Relaxed structures: Pm-3m LaPb3(100) on Pnma Ca2Ge(001)

3 cells of LaPb3(100) on 2 of Ca2Ge(001), with [010] along [010]; the film is strained by +3.2% and −2.0% in the plane and −0.8% along its normal. The learned potential PET-MAD placed the film on the substrate, for up to three pairs of terminations. DFT then relaxed up to 6 Å on each side of the interface, with the rest of the substrate held and the rest of the film rigid, and the same atoms of each slab alone.

The interface (40 Ca, 20 Ge, 9 La and 27 Pb atoms), relaxed in r2SCAN+rVV10:
96
Lattice="4.8228 0 0 0 15.2309 0 0 0 50.4" pbc="T T F"
Ca 3.617 3.532 7.485
Ca 3.617 11.148 7.485
Ge 1.203 1.95 8.144
Ca 1.197 6.615 8.144
Ge 1.203 9.566 8.144
Ca 1.197 14.23 8.144
Ca 3.615 1.082 9.646
Ca 3.615 8.698 9.646
Ge 3.609 5.694 9.769
Ge 3.609 13.31 9.769
Ca 1.204 3.701 10.535
Ca 1.204 11.317 10.535
Ca 1.208 7.516 11.814
Ca 1.208 15.131 11.814
Ge 3.617 1.931 12.494
Ge 3.617 9.546 12.494
Ca 3.617 4.983 12.735
Ca 3.617 12.598 12.735
Ca 1.206 2.633 14.108
Ca 1.206 10.248 14.108
Ge 1.206 5.685 14.349
Ge 1.206 13.3 14.349
Ca 3.617 0.141 15.026
Ca 3.617 7.756 15.026
Ca 3.617 3.948 16.316
Ca 3.617 11.564 16.316
Ge 1.206 1.877 16.993
Ge 1.206 9.493 16.993
Ca 1.206 6.44 17.234
Ca 1.206 14.056 17.234
Ca 3.617 1.175 18.607
Ca 3.617 8.79 18.607
Ge 3.617 5.738 18.848
Ge 3.617 13.354 18.848
Ca 1.206 3.667 19.525
Ca 1.206 11.283 19.525
Ca 1.206 7.475 20.815
Ca 1.206 15.09 20.815
Ge 3.617 1.931 21.492
Ge 3.617 9.546 21.492
Ca 3.617 4.983 21.733
Ca 3.617 12.598 21.733
Ca 1.206 2.633 23.106
Ca 1.206 10.248 23.106
Ge 1.206 5.685 23.347
Ge 1.206 13.3 23.347
Ca 3.618 0.152 24.025
Ca 3.617 7.731 24.019
Ca 3.618 11.476 25.222
Ca 3.616 3.832 25.351
Ge 1.206 9.354 25.939
Ge 1.205 1.923 26.008
Ca 1.206 14.22 26.192
Ca 1.205 6.358 26.276
Ge 3.617 13.21 27.561
Ca 3.617 8.591 27.66
Ca 3.62 1.044 27.92
Ge 3.618 5.545 27.947
Ca 1.204 11.445 28.124
Ca 1.209 3.641 28.48
Pb 1.252 6.429 30.167
Pb 3.628 13.661 30.355
Pb 1.224 0.993 30.596
Pb 3.626 3.478 30.644
Pb 3.641 8.961 30.79
Pb 1.237 11.258 31.148
Pb 3.639 6.222 32.927
Pb 3.637 1.171 33.092
La 1.223 3.742 33.099
La 1.228 8.636 33.244
La 1.226 13.925 33.181
Pb 3.641 11.298 33.267
Pb 1.227 1.132 35.587
Pb 3.638 3.67 35.587
Pb 1.227 6.209 35.587
Pb 3.638 8.747 35.587
Pb 1.227 11.286 35.587
Pb 3.638 13.824 35.587
Pb 3.638 1.132 38.027
La 1.227 3.67 38.027
Pb 3.638 6.209 38.027
La 1.227 8.747 38.027
Pb 3.638 11.286 38.027
La 1.227 13.824 38.027
Pb 3.636 3.682 40.416
Pb 3.636 8.759 40.416
Pb 3.636 13.836 40.416
Pb 1.226 1.136 40.467
Pb 1.226 6.213 40.467
Pb 1.226 11.29 40.467
La 1.22 3.672 42.68
La 1.22 8.749 42.68
La 1.22 13.826 42.68
Pb 3.63 1.129 42.915
Pb 3.63 6.206 42.915
Pb 3.63 11.283 42.915

The strained slab of Pm-3m LaPb3(100) alone (9 La and 27 Pb atoms), relaxed in r2SCAN+rVV10:
36
Lattice="4.8228 0 0 0 15.2309 0 0 0 25.6" pbc="T T F"
Pb 1.231 1.136 6.663
Pb 3.639 3.655 6.694
Pb 1.231 6.213 6.663
Pb 3.639 8.732 6.694
Pb 1.231 11.29 6.663
Pb 3.639 13.809 6.694
Pb 3.642 1.129 8.973
Pb 3.642 6.205 8.973
Pb 3.642 11.282 8.973
La 1.23 3.671 9.353
La 1.23 8.748 9.353
La 1.23 13.825 9.353
Pb 1.23 1.13 11.678
Pb 3.642 3.668 11.678
Pb 1.23 6.207 11.678
Pb 3.642 8.745 11.678
Pb 1.23 11.284 11.678
Pb 3.642 13.822 11.678
Pb 3.642 1.13 14.118
La 1.23 3.668 14.118
Pb 3.642 6.207 14.118
La 1.23 8.745 14.118
Pb 3.642 11.284 14.118
La 1.23 13.822 14.118
Pb 3.64 3.68 16.507
Pb 3.64 8.757 16.507
Pb 3.64 13.834 16.507
Pb 1.23 1.134 16.558
Pb 1.23 6.211 16.558
Pb 1.23 11.288 16.558
La 1.224 3.67 18.772
La 1.224 8.747 18.772
La 1.224 13.824 18.772
Pb 3.634 1.127 19.006
Pb 3.634 6.204 19.006
Pb 3.634 11.281 19.006

The interface (40 Ca, 20 Ge, 9 La and 27 Pb atoms), relaxed in r2SCAN+rVV10:
96
Lattice="4.8228 0 0 0 15.2309 0 0 0 50.4" pbc="T T F"
Ca 3.617 3.532 7.325
Ca 3.617 11.148 7.325
Ge 1.203 1.95 7.984
Ca 1.197 6.615 7.983
Ge 1.203 9.566 7.984
Ca 1.197 14.23 7.983
Ca 3.615 1.082 9.486
Ca 3.615 8.698 9.486
Ge 3.609 5.694 9.608
Ge 3.609 13.31 9.608
Ca 1.204 3.701 10.375
Ca 1.204 11.317 10.375
Ca 1.208 7.516 11.654
Ca 1.208 15.131 11.654
Ge 3.617 1.931 12.333
Ge 3.617 9.546 12.333
Ca 3.617 4.983 12.574
Ca 3.617 12.598 12.574
Ca 1.206 2.633 13.947
Ca 1.206 10.248 13.947
Ge 1.206 5.685 14.188
Ge 1.206 13.3 14.188
Ca 3.617 0.141 14.865
Ca 3.617 7.756 14.865
Ca 3.617 3.948 16.155
Ca 3.617 11.564 16.155
Ge 1.206 1.877 16.833
Ge 1.206 9.493 16.833
Ca 1.206 6.44 17.074
Ca 1.206 14.056 17.074
Ca 3.617 1.175 18.447
Ca 3.617 8.79 18.447
Ge 3.617 5.738 18.688
Ge 3.617 13.354 18.688
Ca 1.206 3.667 19.365
Ca 1.206 11.283 19.365
Ca 1.206 7.475 20.655
Ca 1.206 15.09 20.655
Ge 3.617 1.931 21.332
Ge 3.617 9.546 21.332
Ca 3.617 4.983 21.573
Ca 3.617 12.598 21.573
Ca 1.206 2.633 22.946
Ca 1.206 10.248 22.946
Ge 1.206 5.685 23.187
Ge 1.206 13.3 23.187
Ca 3.615 0.131 23.833
Ca 3.618 7.743 23.876
Ca 3.619 3.918 25.047
Ca 3.615 11.427 25.198
Ge 1.187 1.728 25.762
Ge 1.214 9.465 25.795
Ca 1.211 6.518 26.09
Ca 1.194 14.014 26.168
Ca 3.588 1.074 27.472
Ge 3.621 5.526 27.508
Ca 3.632 8.536 27.727
Ca 1.203 3.806 28.013
Ge 3.621 13.147 28.015
Ca 1.223 11.165 28.177
Pb 1.319 13.732 30.12
Pb 1.251 8.577 30.222
La 3.674 5.985 30.618
La 3.677 11.101 30.896
Pb 1.304 3.301 31.017
La 3.729 0.805 31.084
Pb 1.282 6.021 33.117
Pb 3.698 8.438 33.076
Pb 3.706 3.446 33.204
Pb 1.28 10.926 33.189
Pb 3.688 13.482 33.19
Pb 1.302 0.699 33.298
La 3.702 0.82 35.632
Pb 1.291 3.358 35.632
La 3.702 5.897 35.632
Pb 1.291 8.435 35.632
La 3.702 10.974 35.632
Pb 1.291 13.512 35.632
Pb 1.291 0.82 38.072
Pb 3.702 3.358 38.072
Pb 1.291 5.897 38.072
Pb 3.702 8.435 38.072
Pb 1.291 10.974 38.072
Pb 3.702 13.512 38.072
La 3.697 0.817 40.391
La 3.697 5.894 40.391
La 3.697 10.971 40.391
Pb 1.291 3.353 40.876
Pb 1.291 8.43 40.876
Pb 1.291 13.507 40.876
Pb 1.286 0.809 43.095
Pb 1.286 5.886 43.095
Pb 1.286 10.963 43.095
Pb 3.707 3.364 43.155
Pb 3.707 8.441 43.155
Pb 3.707 13.518 43.155

The strained slab of Pm-3m LaPb3(100) alone (9 La and 27 Pb atoms), relaxed in r2SCAN+rVV10:
36
Lattice="4.8228 0 0 0 15.2309 0 0 0 25.6" pbc="T T F"
Pb 1.286 3.305 6.479
Pb 1.286 8.382 6.479
Pb 1.286 13.46 6.479
La 3.698 0.767 6.802
La 3.698 5.844 6.802
La 3.698 10.921 6.802
Pb 3.7 3.309 9.022
Pb 3.7 8.386 9.022
Pb 3.7 13.463 9.022
Pb 1.288 0.773 9.055
Pb 1.288 5.85 9.055
Pb 1.288 10.927 9.055
La 3.7 0.769 11.482
Pb 1.289 3.308 11.482
La 3.7 5.846 11.482
Pb 1.289 8.385 11.482
La 3.7 10.923 11.482
Pb 1.289 13.462 11.482
Pb 1.289 0.769 13.922
Pb 3.7 3.308 13.922
Pb 1.289 5.846 13.922
Pb 3.7 8.385 13.922
Pb 1.289 10.923 13.922
Pb 3.7 13.462 13.922
La 3.696 0.767 16.241
La 3.696 5.844 16.241
La 3.696 10.921 16.241
Pb 1.29 3.303 16.726
Pb 1.29 8.38 16.726
Pb 1.29 13.457 16.726
Pb 1.284 0.758 18.945
Pb 1.284 5.835 18.945
Pb 1.284 10.912 18.945
Pb 3.705 3.314 19.006
Pb 3.705 8.391 19.006
Pb 3.705 13.468 19.006
